Relaxed structures from a DFT study of CH on Se's site in free-standing monolayer InSe

They can include metastable forms and reference structures, such as a clean host or a free molecule. Learned potentials proposed many of the starting structures, and made any amorphous part.

A slab (CHIn72Se71, net moment 1 μB), relaxed in HSE06:
145
Lattice="24.2335 0 0 -12.1167 20.9868 0 0 0 21" pbc="T T F"
Se 4.044 2.346 7.546
Se 20.19 2.344 7.545
Se 8.08 2.332 7.592
Se 12.117 2.333 7.59
Se 16.155 2.332 7.592
Se 0.001 2.393 7.601
Se -2.021 5.833 7.555
Se 2.022 5.835 7.553
Se 6.059 5.833 7.584
Se 10.098 5.828 7.591
Se 14.137 5.829 7.591
Se 18.175 5.833 7.583
Se -4.04 9.329 7.584
Se 0 9.328 7.575
Se 4.041 9.329 7.583
Se 8.078 9.325 7.589
Se 12.117 9.324 7.594
Se 16.156 9.325 7.59
Se -6.058 12.821 7.59
Se -2.02 12.826 7.582
Se 2.02 12.826 7.582
Se 6.059 12.822 7.589
Se 10.095 12.819 7.595
Se 14.139 12.82 7.596
Se -8.071 16.316 7.58
Se -4.04 16.323 7.59
Se 0 16.322 7.585
Se 4.04 16.322 7.588
Se 8.072 16.316 7.579
Se 12.117 16.305 7.566
Se -6.045 19.816 7.566
Se -2.015 19.819 7.584
Se 2.014 19.82 7.584
Se 6.044 19.815 7.566
Se -10.07 19.812 7.671
Se 10.069 19.812 7.671
In -0.001 0.057 8.722
In 8.085 -0.001 8.837
In 12.116 0.002 8.841
In 16.148 -0.002 8.837
In 4.108 0.052 8.841
In 20.125 0.05 8.841
In 6.05 3.5 8.833
In 10.098 3.498 8.847
In 14.136 3.498 8.846
In 18.186 3.5 8.832
In -4.024 6.99 8.831
In 0.001 6.985 8.823
In 4.026 6.992 8.831
In 8.075 6.992 8.843
In 12.117 6.99 8.847
In 16.16 6.992 8.843
In -6.054 10.487 8.845
In -2.015 10.49 8.833
In 2.016 10.489 8.833
In 6.056 10.487 8.844
In 10.095 10.483 8.847
In 14.139 10.483 8.848
In -8.071 13.984 8.846
In -4.036 13.987 8.841
In 0 13.988 8.838
In 4.036 13.987 8.84
In 8.072 13.984 8.845
In 12.117 13.978 8.843
In 10.098 17.432 8.846
In 14.137 17.431 8.846
In -6.056 17.495 8.839
In -2.017 17.489 8.84
In 2.017 17.489 8.839
In 6.056 17.493 8.838
In 2.073 3.54 8.889
In 22.162 3.534 8.89
In 4.088 0.049 11.632
In 8.078 0.001 11.639
In 12.117 0.003 11.64
In 16.156 0.001 11.638
In 20.145 0.049 11.632
In 6.007 3.496 11.636
In 10.088 3.495 11.645
In 14.145 3.495 11.644
In 18.227 3.497 11.635
In -4.005 6.959 11.632
In 0.001 6.98 11.628
In 4.004 6.957 11.632
In 8.068 6.987 11.641
In 12.117 6.988 11.646
In 16.166 6.986 11.642
In -6.048 10.479 11.643
In -2.016 10.485 11.632
In 2.016 10.485 11.632
In 6.049 10.479 11.643
In 10.093 10.482 11.646
In 14.141 10.482 11.646
In -8.073 13.99 11.647
In -4.036 13.987 11.639
In 0 13.986 11.637
In 4.036 13.986 11.638
In 8.074 13.99 11.646
In 12.117 13.979 11.646
In -6.06 17.496 11.639
In -2.018 17.49 11.639
In 2.019 17.49 11.638
In 6.06 17.496 11.638
In 10.114 17.455 11.635
In 14.12 17.455 11.635
In -1.821 3.403 11.675
In 1.821 3.403 11.673
In -0.001 0.296 11.835
C 0 2.399 12.357
Se -10.113 19.853 12.769
Se 10.112 19.852 12.769
Se 3.982 2.348 12.889
Se 8.053 2.335 12.88
Se 12.117 2.332 12.895
Se 16.182 2.335 12.878
Se 20.25 2.348 12.889
Se -1.994 5.789 12.875
Se 1.994 5.788 12.878
Se 6.044 5.825 12.887
Se 10.092 5.827 12.897
Se 14.142 5.827 12.897
Se 18.19 5.825 12.888
Se -4.028 9.306 12.882
Se 0.001 9.319 12.882
Se 4.028 9.305 12.881
Se 8.073 9.32 12.897
Se 12.117 9.323 12.899
Se 16.161 9.32 12.898
Se -6.055 12.82 12.893
Se -2.018 12.82 12.89
Se 2.019 12.82 12.889
Se 6.056 12.819 12.892
Se 10.095 12.821 12.895
Se 14.139 12.821 12.895
Se -8.081 16.331 12.898
Se -4.043 16.324 12.887
Se 0.001 16.321 12.89
Se 4.043 16.323 12.886
Se 8.082 16.331 12.897
Se 12.117 16.31 12.918
Se -6.056 19.821 12.902
Se -2.02 19.822 12.893
Se 2.02 19.822 12.892
Se 6.055 19.82 12.902
H 0.001 2.363 13.455

A slab (CHIn72Se71, net moment 1 μB), relaxed in HSE06:
145
Lattice="24.2335 0 0 -12.1167 20.9868 0 0 0 21" pbc="T T F"
Se -2.041 5.823 7.544
Se -10.113 19.806 7.544
Se -0.059 2.298 7.598
Se 8.082 2.325 7.577
Se 12.114 2.329 7.586
Se 16.147 2.328 7.581
Se 20.183 2.327 7.552
Se 6.068 5.835 7.563
Se 10.097 5.826 7.593
Se 14.132 5.827 7.587
Se 18.166 5.825 7.582
Se -4.048 9.324 7.59
Se -0.01 9.338 7.564
Se 4.036 9.334 7.577
Se 8.075 9.329 7.593
Se 12.113 9.325 7.591
Se 16.15 9.324 7.589
Se -6.066 12.82 7.588
Se -2.028 12.826 7.582
Se 2.013 12.821 7.586
Se 6.055 12.824 7.586
Se 10.093 12.823 7.587
Se 14.13 12.821 7.59
Se -8.085 16.317 7.59
Se -4.042 16.315 7.582
Se -0.006 16.319 7.583
Se 4.031 16.318 7.579
Se 8.071 16.317 7.581
Se 12.108 16.318 7.582
Se -6.054 19.807 7.564
Se -2.026 19.817 7.586
Se 2.012 19.816 7.579
Se 6.051 19.816 7.572
Se 10.088 19.813 7.552
Se 4.055 2.308 7.666
Se 2.007 5.855 7.666
In 1.964 3.466 8.718
In 20.196 0 8.821
In 6.102 3.522 8.841
In 10.101 3.492 8.842
In 14.137 3.494 8.841
In 18.179 3.484 8.829
In -0.085 7.025 8.838
In 4.082 7.021 8.841
In 8.084 6.999 8.841
In 12.121 6.994 8.845
In 16.155 6.99 8.841
In 20.191 6.983 8.833
In -2.029 10.496 8.835
In 2.007 10.489 8.836
In 6.055 10.499 8.842
In 10.098 10.497 8.845
In 14.134 10.492 8.845
In 18.168 10.49 8.845
In -4.047 13.986 8.84
In -0.008 13.989 8.837
In 4.034 13.992 8.837
In 8.075 13.994 8.841
In 12.112 13.993 8.841
In 16.149 13.987 8.845
In -6.061 17.479 8.835
In -2.025 17.483 8.837
In 2.015 17.486 8.835
In 6.053 17.49 8.83
In 10.087 17.499 8.829
In 14.124 17.492 8.833
In -8.095 20.898 8.838
In -4.048 20.977 8.836
In -0.002 20.982 8.837
In 4.037 20.981 8.831
In 22.147 3.519 8.886
In 12.102 20.917 8.886
In 20.202 0.004 11.626
In 6.073 3.525 11.629
In 10.095 3.491 11.643
In 14.148 3.492 11.64
In 18.219 3.482 11.629
In 20.216 6.948 11.635
In -0.073 7.009 11.629
In 4.07 6.994 11.629
In 8.082 6.998 11.643
In 12.123 6.994 11.643
In 16.162 6.987 11.64
In -2.028 10.489 11.636
In 2.008 10.484 11.636
In 6.051 10.494 11.643
In 10.099 10.499 11.644
In 14.136 10.493 11.645
In 18.175 10.482 11.643
In -4.048 13.986 11.639
In -0.008 13.987 11.636
In 4.035 13.992 11.635
In 8.079 14.003 11.64
In 12.112 14.001 11.64
In 16.146 13.996 11.643
In -6.066 17.484 11.636
In -2.027 17.484 11.636
In 2.017 17.487 11.634
In 6.057 17.492 11.629
In 10.106 17.535 11.63
In 14.106 17.53 11.635
In -8.103 20.917 11.629
In -4.053 20.981 11.635
In -0.002 20.983 11.636
In 4.041 20.984 11.629
In -0.023 0.217 11.671
In -1.842 3.369 11.671
In 1.759 3.347 11.84
C -0.065 2.294 12.358
Se 3.999 2.326 12.769
Se 1.995 5.798 12.769
Se 8.062 2.328 12.893
Se 12.117 2.328 12.89
Se 16.174 2.329 12.879
Se 20.237 2.326 12.874
Se -2.011 5.768 12.887
Se 6.063 5.832 12.913
Se 10.096 5.825 12.892
Se 14.139 5.824 12.895
Se 18.18 5.815 12.885
Se -4.035 9.3 12.878
Se -0.008 9.326 12.899
Se 4.028 9.316 12.893
Se 8.074 9.328 12.892
Se 12.114 9.325 12.897
Se 16.154 9.32 12.896
Se -6.065 12.821 12.893
Se -2.026 12.82 12.891
Se 2.015 12.817 12.884
Se 6.055 12.827 12.89
Se 10.094 12.83 12.895
Se 14.129 12.827 12.896
Se -8.099 16.339 12.878
Se -4.046 16.319 12.891
Se -0.005 16.32 12.888
Se 4.037 16.322 12.887
Se 8.085 16.34 12.879
Se 12.106 16.334 12.885
Se -6.064 19.815 12.899
Se -2.029 19.82 12.884
Se 2.018 19.819 12.887
Se 6.059 19.821 12.879
Se -10.146 19.859 12.887
Se 10.113 19.86 12.874
H -0.033 2.313 13.456

A slab (CHIn72Se71, charge -1), relaxed in HSE06:
145
Lattice="24.2335 0 0 -12.1167 20.9868 0 0 0 21" pbc="T T F"
Se 0 2.332 7.501
Se 4.02 2.336 7.549
Se 20.207 2.332 7.545
Se -2.017 5.817 7.532
Se 2.014 5.812 7.548
Se -0.001 9.323 7.547
Se -10.107 19.829 7.533
Se -6.063 19.822 7.548
Se 10.103 19.831 7.542
Se 8.069 2.334 7.562
Se 12.115 2.333 7.563
Se 16.16 2.332 7.564
Se 6.05 5.825 7.559
Se 10.093 5.829 7.567
Se 14.136 5.828 7.564
Se 18.178 5.824 7.561
Se -4.042 9.321 7.562
Se 4.037 9.319 7.562
Se 8.075 9.324 7.567
Se 12.115 9.327 7.566
Se 16.153 9.324 7.566
Se -6.064 12.822 7.563
Se -2.022 12.824 7.555
Se 2.019 12.823 7.557
Se 6.058 12.823 7.564
Se 10.096 12.826 7.564
Se 14.133 12.825 7.566
Se -8.085 16.324 7.563
Se -4.041 16.322 7.556
Se 0 16.323 7.56
Se 4.039 16.323 7.562
Se 8.08 16.327 7.563
Se 12.114 16.328 7.559
Se -2.022 19.822 7.558
Se 2.019 19.821 7.562
Se 6.06 19.822 7.559
In -0.001 0.031 8.849
In 4.016 0.008 8.8
In 8.065 -0.001 8.807
In 12.115 -0.002 8.813
In 16.163 -0.001 8.815
In 20.212 0.009 8.81
In 6.024 3.485 8.811
In 10.087 3.492 8.815
In 14.142 3.492 8.815
In 18.205 3.484 8.812
In -4.011 6.971 8.805
In -0.004 6.972 8.799
In 4.01 6.972 8.81
In 8.06 6.985 8.816
In 12.115 6.991 8.816
In 16.166 6.986 8.815
In -6.055 10.488 8.816
In -2.015 10.483 8.804
In 2.012 10.483 8.806
In 6.048 10.487 8.817
In 10.093 10.494 8.817
In 14.137 10.493 8.818
In -8.081 13.998 8.817
In -4.041 13.99 8.809
In -0.002 13.987 8.808
In 4.037 13.99 8.813
In 8.076 13.999 8.815
In 12.114 14.005 8.814
In -10.105 17.525 8.805
In -6.065 17.498 8.806
In -2.024 17.489 8.809
In 2.02 17.489 8.815
In 6.061 17.496 8.814
In 10.101 17.523 8.81
In -1.992 3.482 8.85
In 1.982 3.477 8.871
In 4.012 0.014 11.604
In 8.061 0.001 11.606
In 12.114 -0.001 11.612
In 16.167 0 11.614
In 20.218 0.014 11.614
In 5.993 3.485 11.609
In 10.079 3.491 11.614
In 14.149 3.491 11.614
In 18.239 3.481 11.611
In -3.997 6.943 11.604
In 3.996 6.945 11.609
In -0.001 6.964 11.603
In 8.055 6.982 11.615
In 12.116 6.99 11.614
In 16.171 6.984 11.613
In -6.049 10.482 11.615
In -2.016 10.478 11.603
In 2.012 10.478 11.605
In 6.043 10.481 11.615
In 10.092 10.495 11.615
In 14.138 10.494 11.617
In -8.083 14.005 11.615
In -4.042 13.989 11.608
In -0.003 13.985 11.608
In 4.037 13.989 11.612
In 8.078 14.005 11.614
In 12.114 14.01 11.612
In -6.07 17.499 11.605
In -2.025 17.489 11.608
In 2.021 17.489 11.614
In 6.065 17.499 11.613
In -10.122 17.551 11.604
In 10.115 17.553 11.609
In -0.004 0.281 11.654
In -1.779 3.352 11.655
In 1.774 3.355 11.678
C -0.007 2.328 12.405
Se -1.995 5.773 12.844
Se 1.992 5.779 12.849
Se -4.031 9.301 12.849
Se -8.096 16.343 12.85
Se -10.134 19.87 12.844
Se 3.982 2.333 12.851
Se 8.05 2.333 12.853
Se 12.114 2.332 12.86
Se 16.177 2.335 12.855
Se 20.252 2.335 12.853
Se 6.041 5.819 12.867
Se 10.09 5.827 12.862
Se 14.139 5.827 12.864
Se 18.188 5.82 12.859
Se -0.002 9.315 12.854
Se 4.026 9.303 12.854
Se 8.072 9.322 12.863
Se 12.114 9.326 12.866
Se 16.158 9.322 12.865
Se -6.061 12.824 12.862
Se -2.023 12.818 12.856
Se 2.017 12.818 12.858
Se 6.057 12.823 12.861
Se 10.096 12.829 12.864
Se 14.132 12.829 12.865
Se -4.046 16.323 12.857
Se -0.004 16.32 12.86
Se 4.04 16.322 12.864
Se 8.092 16.34 12.854
Se 12.115 16.339 12.858
Se -6.07 19.825 12.856
Se -2.027 19.822 12.859
Se 2.019 19.822 12.864
Se 6.064 19.824 12.865
Se 10.13 19.868 12.852
H -0.019 2.32 13.499

A slab (CHIn72Se71, charge +1), relaxed in rev-vdW-DF2:
145
Lattice="24.2958 0 0 -12.1479 21.0408 0 0 0 21" pbc="T T F"
Se -0.186 2.231 7.427
Se 4.199 2.24 7.461
Se 8.106 2.336 7.513
Se 12.151 2.334 7.506
Se 16.191 2.333 7.505
Se 20.247 2.342 7.509
Se -2.059 5.839 7.472
Se 10.134 5.844 7.51
Se 14.172 5.841 7.51
Se 18.208 5.841 7.504
Se 6.104 5.862 7.467
Se 2.015 6.022 7.46
Se 16.191 9.35 7.511
Se -4.061 9.353 7.511
Se -0.013 9.36 7.501
Se 4.052 9.359 7.513
Se 8.103 9.361 7.51
Se 12.148 9.352 7.511
Se -6.08 12.855 7.511
Se -2.031 12.862 7.503
Se 2.02 12.856 7.506
Se 6.072 12.863 7.507
Se 10.119 12.86 7.51
Se 14.168 12.854 7.511
Se -8.104 16.354 7.512
Se -4.049 16.358 7.503
Se -0.004 16.363 7.507
Se 4.044 16.363 7.506
Se 8.092 16.362 7.505
Se 12.138 16.355 7.504
Se -10.145 19.846 7.472
Se -6.074 19.856 7.502
Se -2.029 19.869 7.506
Se 2.02 19.868 7.505
Se 6.071 19.871 7.498
Se 10.127 19.87 7.51
In 1.988 3.485 7.742
In 10.148 3.508 8.803
In 14.176 3.504 8.803
In 18.21 3.501 8.796
In 6.149 3.571 8.802
In 4.142 7.047 8.801
In 8.136 7.035 8.796
In 12.162 7.019 8.804
In 16.191 7.014 8.803
In 20.216 7.018 8.794
In -0.125 7.052 8.808
In -2.048 10.537 8.797
In 2.012 10.53 8.798
In 6.088 10.541 8.803
In 10.135 10.53 8.804
In 14.172 10.52 8.806
In 18.208 10.522 8.806
In -4.057 14.023 8.801
In -0.006 14.028 8.798
In 4.045 14.031 8.798
In 8.098 14.032 8.803
In 12.145 14.021 8.803
In 16.191 14.015 8.806
In -6.071 17.506 8.798
In -2.027 17.528 8.798
In 2.022 17.533 8.798
In 6.068 17.537 8.795
In 10.112 17.526 8.797
In 14.16 17.506 8.795
In -8.128 20.912 8.809
In -4.048 21.026 8.799
In 0.001 21.036 8.798
In 4.048 21.035 8.795
In 8.091 21.037 8.797
In 22.181 3.566 8.883
In 12.154 20.934 8.883
In 10.136 3.507 11.61
In 14.183 3.503 11.611
In 18.246 3.5 11.603
In 6.103 3.564 11.602
In -0.091 7.028 11.61
In 4.114 7.01 11.601
In 8.131 7.032 11.608
In 12.163 7.018 11.611
In 16.197 7.011 11.61
In 20.242 6.982 11.607
In -2.045 10.528 11.605
In 2.013 10.524 11.601
In 6.081 10.532 11.61
In 10.134 10.531 11.611
In 14.174 10.521 11.614
In 18.215 10.514 11.613
In -4.057 14.023 11.608
In -0.007 14.026 11.606
In 4.045 14.029 11.605
In 8.1 14.039 11.611
In 12.146 14.029 11.611
In 16.188 14.025 11.614
In -6.078 17.513 11.606
In -2.029 17.529 11.606
In 2.022 17.533 11.605
In 6.071 17.536 11.603
In 14.143 17.546 11.607
In 10.129 17.558 11.604
In -8.132 20.955 11.611
In -4.053 21.029 11.601
In 0 21.037 11.605
In 4.049 21.037 11.603
In 8.09 21.036 11.603
In -0.016 0.199 11.674
In -1.861 3.394 11.675
C -0.138 2.259 12.487
In 1.721 3.333 12.515
Se 4.082 2.297 12.864
Se 8.079 2.339 12.882
Se 12.148 2.334 12.899
Se 16.212 2.334 12.891
Se 20.283 2.336 12.875
Se -2.027 5.792 12.902
Se 10.129 5.844 12.899
Se 14.176 5.84 12.903
Se 18.221 5.834 12.899
Se 2.006 5.895 12.866
Se 6.097 5.858 12.927
Se -4.049 9.329 12.889
Se -0.01 9.349 12.892
Se 4.04 9.334 12.882
Se 16.195 9.346 12.905
Se 8.101 9.357 12.899
Se 12.148 9.351 12.904
Se -6.079 12.856 12.9
Se -2.03 12.856 12.899
Se 2.021 12.85 12.894
Se 6.07 12.86 12.899
Se 10.12 12.863 12.903
Se 14.167 12.859 12.905
Se -8.118 16.377 12.889
Se -4.054 16.361 12.9
Se -0.005 16.362 12.895
Se 4.046 16.363 12.895
Se 8.103 16.38 12.892
Se 12.139 16.369 12.9
Se -10.171 19.896 12.902
Se -6.081 19.864 12.893
Se -2.034 19.873 12.894
Se 2.021 19.871 12.895
Se 6.07 19.87 12.897
Se 10.14 19.905 12.875
H -0.339 2.144 13.573

A slab (CHIn72Se71, net moment 1 μB), relaxed in rev-vdW-DF2:
145
Lattice="24.2958 0 0 -12.1479 21.0408 0 0 0 21" pbc="T T F"
Se 8.112 2.33 7.517
Se 12.152 2.336 7.536
Se 16.196 2.335 7.541
Se 20.242 2.335 7.515
Se -2.044 5.83 7.512
Se 10.13 5.843 7.532
Se 14.175 5.843 7.539
Se 18.218 5.838 7.54
Se 6.086 5.852 7.517
Se -4.055 9.348 7.542
Se 16.196 9.349 7.541
Se -0.008 9.365 7.511
Se 4.049 9.367 7.518
Se 8.1 9.358 7.532
Se 12.15 9.353 7.538
Se -6.079 12.855 7.54
Se -2.029 12.861 7.532
Se 2.022 12.859 7.535
Se 6.075 12.863 7.537
Se 10.123 12.861 7.54
Se 14.17 12.858 7.541
Se -8.104 16.361 7.542
Se -4.049 16.359 7.532
Se -0.001 16.364 7.535
Se 4.047 16.365 7.536
Se 8.096 16.364 7.542
Se 12.14 16.364 7.541
Se -10.145 19.861 7.511
Se -6.066 19.858 7.51
Se -2.025 19.869 7.534
Se 2.023 19.869 7.535
Se 6.072 19.87 7.536
Se 10.118 19.868 7.514
Se -0.053 2.307 7.601
Se 4.054 2.319 7.624
Se 2.011 5.858 7.624
In 20.255 0.005 8.819
In 1.976 3.479 8.804
In 6.117 3.521 8.811
In 10.131 3.504 8.821
In 14.178 3.505 8.83
In 18.234 3.492 8.825
In -0.077 7.044 8.819
In 4.083 7.044 8.812
In 8.113 7.022 8.815
In 12.155 7.015 8.825
In 16.201 7.01 8.83
In 20.249 7.002 8.824
In -2.031 10.524 8.82
In 2.014 10.52 8.816
In 6.075 10.529 8.822
In 10.128 10.526 8.826
In 14.175 10.522 8.83
In 18.219 10.518 8.832
In -4.055 14.024 8.825
In -0.005 14.027 8.823
In 4.047 14.03 8.825
In 8.1 14.032 8.832
In 12.147 14.032 8.832
In 16.194 14.026 8.832
In -6.074 17.526 8.82
In -2.027 17.529 8.822
In 2.024 17.533 8.827
In 6.072 17.538 8.828
In 14.164 17.541 8.824
In 10.117 17.552 8.826
In -8.111 20.959 8.819
In -4.055 21.032 8.814
In 0.002 21.037 8.824
In 4.051 21.037 8.827
In 22.204 3.525 8.91
In 12.129 20.973 8.906
In 16.202 -0.001 11.633
In 20.257 0.006 11.631
In 6.093 3.525 11.614
In 10.125 3.503 11.628
In 14.188 3.504 11.636
In 18.269 3.494 11.633
In -0.068 7.032 11.623
In 4.075 7.021 11.615
In 8.113 7.022 11.622
In 12.157 7.013 11.632
In 16.208 7.007 11.636
In 20.268 6.97 11.633
In -6.07 10.512 11.638
In -2.03 10.519 11.628
In 2.016 10.516 11.623
In 6.072 10.524 11.63
In 10.128 10.528 11.633
In 14.177 10.523 11.637
In -8.104 14.035 11.638
In -4.055 14.024 11.631
In -0.004 14.026 11.63
In 4.048 14.031 11.631
In 8.104 14.042 11.638
In 12.148 14.039 11.638
In -6.078 17.53 11.628
In -2.028 17.531 11.629
In 2.026 17.535 11.634
In 6.076 17.539 11.634
In 10.136 17.582 11.635
In 14.146 17.574 11.634
In -8.117 20.974 11.623
In -4.057 21.036 11.622
In 0.003 21.038 11.629
In -0.023 0.216 11.701
In -1.848 3.38 11.705
In 1.761 3.355 11.738
C -0.053 2.306 12.384
Se 4.004 2.338 12.775
Se 2.002 5.806 12.775
Se 8.09 2.334 12.915
Se 12.149 2.337 12.917
Se 16.217 2.338 12.916
Se 20.284 2.33 12.927
Se -2.013 5.795 12.926
Se 6.083 5.849 12.914
Se 10.125 5.843 12.915
Se 14.176 5.843 12.924
Se 18.229 5.834 12.923
Se -4.042 9.329 12.91
Se 4.042 9.346 12.916
Se 16.198 9.347 12.926
Se -0.003 9.356 12.925
Se 8.098 9.353 12.916
Se 12.148 9.351 12.922
Se -6.077 12.857 12.922
Se -2.028 12.856 12.919
Se 2.023 12.852 12.913
Se 6.074 12.86 12.919
Se 10.124 12.862 12.925
Se 14.17 12.861 12.927
Se -8.114 16.383 12.911
Se -4.053 16.364 12.918
Se -0.003 16.364 12.919
Se 4.049 16.364 12.923
Se 8.109 16.382 12.917
Se 12.142 16.376 12.924
Se -10.161 19.908 12.925
Se -6.071 19.867 12.925
Se -2.031 19.874 12.912
Se 2.024 19.872 12.923
Se 6.076 19.874 12.92
Se 10.136 19.909 12.928
H 0.006 2.337 13.49

A slab (CHIn72Se71, charge -1), relaxed in rev-vdW-DF2:
145
Lattice="24.2958 0 0 -12.1479 21.0408 0 0 0 21" pbc="T T F"
Se -0.001 2.337 7.475
Se 4.033 2.342 7.506
Se 8.093 2.341 7.527
Se 12.148 2.341 7.529
Se 16.203 2.342 7.527
Se 20.263 2.343 7.504
Se -2.02 5.828 7.505
Se 2.02 5.83 7.504
Se 6.068 5.841 7.524
Se 10.121 5.845 7.531
Se 14.174 5.845 7.531
Se 18.227 5.841 7.525
Se -4.05 9.346 7.526
Se -0.001 9.347 7.517
Se 4.049 9.345 7.527
Se 8.098 9.349 7.53
Se 16.197 9.349 7.53
Se 12.148 9.351 7.532
Se -6.077 12.856 7.529
Se -2.026 12.858 7.522
Se 2.025 12.857 7.522
Se 6.076 12.857 7.529
Se 10.124 12.859 7.53
Se 14.171 12.859 7.53
Se -8.104 16.368 7.526
Se -4.051 16.365 7.523
Se 0 16.365 7.524
Se 4.05 16.365 7.522
Se 8.104 16.368 7.526
Se 12.147 16.371 7.523
Se -10.135 19.882 7.504
Se -6.078 19.874 7.515
Se -2.026 19.873 7.522
Se 2.024 19.873 7.522
Se 6.076 19.874 7.517
Se 10.133 19.882 7.503
In 4.027 0.011 8.8
In 8.087 0 8.808
In 12.147 0 8.811
In 16.207 0 8.808
In 20.267 0.013 8.799
In 6.039 3.493 8.808
In 10.115 3.503 8.817
In 14.181 3.503 8.817
In 18.257 3.493 8.808
In -4.02 6.99 8.806
In -0.001 6.99 8.801
In 4.02 6.99 8.807
In 8.084 7.006 8.816
In 12.147 7.01 8.819
In 16.21 7.006 8.816
In -6.067 10.515 8.817
In -2.02 10.512 8.808
In 2.019 10.511 8.808
In 6.067 10.515 8.817
In 10.12 10.522 8.818
In 14.175 10.522 8.818
In -8.1 14.036 8.816
In -4.049 14.027 8.811
In 0 14.024 8.81
In 4.049 14.027 8.811
In 8.099 14.036 8.816
In 12.148 14.043 8.815
In -6.08 17.544 8.807
In -2.027 17.536 8.81
In 2.027 17.536 8.81
In 6.079 17.543 8.807
In -10.129 17.569 8.807
In 10.129 17.57 8.807
In -0.003 0.031 8.862
In -1.996 3.49 8.864
In 1.995 3.492 8.862
In 4.026 0.015 11.612
In 8.084 0.002 11.614
In 12.147 0 11.617
In 16.21 0.002 11.614
In 20.271 0.015 11.611
In 6.009 3.493 11.615
In 10.108 3.501 11.622
In 14.188 3.502 11.622
In 18.287 3.492 11.615
In -4.006 6.965 11.613
In 0 6.984 11.613
In 4.005 6.964 11.614
In 8.08 7.003 11.621
In 12.148 7.009 11.624
In 16.215 7.003 11.621
In -6.062 10.51 11.622
In -2.02 10.508 11.614
In 2.019 10.508 11.614
In 6.062 10.51 11.622
In 10.119 10.523 11.623
In 14.176 10.523 11.623
In -8.102 14.043 11.622
In -4.05 14.027 11.617
In 0 14.023 11.617
In 4.049 14.027 11.617
In 8.102 14.043 11.622
In 12.148 14.048 11.62
In -6.083 17.545 11.614
In -2.028 17.536 11.617
In 2.029 17.536 11.617
In 6.083 17.544 11.613
In -10.144 17.595 11.613
In 10.144 17.598 11.615
In 0 0.273 11.674
In -1.788 3.369 11.676
In 1.787 3.37 11.672
C 0.001 2.337 12.421
Se 3.99 2.341 12.894
Se 8.073 2.341 12.896
Se 12.148 2.339 12.903
Se 16.223 2.341 12.896
Se 20.305 2.34 12.896
Se -2 5.793 12.894
Se 1.998 5.793 12.895
Se 6.058 5.836 12.904
Se 10.117 5.843 12.908
Se 14.178 5.843 12.908
Se 18.237 5.836 12.903
Se -4.04 9.327 12.896
Se -0.001 9.341 12.899
Se 4.039 9.327 12.895
Se 8.095 9.347 12.908
Se 16.201 9.347 12.908
Se 12.147 9.352 12.909
Se -6.075 12.857 12.904
Se -2.026 12.854 12.903
Se 2.025 12.854 12.903
Se 6.075 12.858 12.903
Se 10.125 12.864 12.907
Se 14.17 12.864 12.907
Se -8.114 16.385 12.896
Se -4.054 16.367 12.902
Se 0 16.365 12.902
Se 4.054 16.367 12.902
Se 8.114 16.386 12.895
Se 12.148 16.383 12.903
Se -10.155 19.92 12.892
Se -6.084 19.877 12.901
Se -2.029 19.875 12.902
Se 2.028 19.875 12.903
Se 6.083 19.877 12.898
Se 10.154 19.921 12.894
H 0.003 2.339 13.525
